Relaxed surfaces of As3Th2S (Pmma)

Miller indices refer to the conventional cell with roughly a = 5.7 Å, b = 5.7 Å, c = 8.5 Å. A slab's termination, or an adsorbate's site, needn't be the most stable one. Unless it was free, the lattice is the bulk crystal's, which may come from another functional.

A (001) slab (12 As, 4 S and 8 Th atoms), relaxed in r2SCAN+rVV10:
24
Lattice="5.7288 0 0 0 5.7141 0 0 0 30.3942" pbc="T T F"
As 0 1.429 7.672
S 2.864 4.286 7.829
Th 2.864 1.429 8.553
Th 0 4.286 8.598
As 1.466 0.009 10.935
As 4.263 0.009 10.935
As 1.466 2.849 10.935
As 4.263 2.849 10.935
Th 0 1.429 13.322
Th 2.864 4.286 13.338
S 2.864 1.429 14.068
As 0 4.286 14.064
As 0 1.429 16.331
S 2.864 4.286 16.326
Th 2.864 1.429 17.056
Th 0 4.286 17.073
As 1.466 2.866 19.459
As 4.263 2.866 19.459
As 1.466 5.706 19.459
As 4.263 5.706 19.459
Th 0 1.429 21.796
Th 2.864 4.286 21.841
S 2.864 1.429 22.565
As 0 4.286 22.722
